Relaxed crystal structures

Ga4Rh2O9 (P-3c1), relaxed in r2SCAN:
{"group": "P-3c1", "cell": {"a": 5.052, "c": 13.617}, "sites": [["Rh", "4c", 0, 0, 0.1512], ["Ga", "4d", "1/3", "2/3", 0.0237], ["Ga", "4d", "1/3", "2/3", 0.3174], ["O", "6f", 0.687, 0, 0.25], ["O", "12g", 0.0316, 0.3718, 0.4179]]}
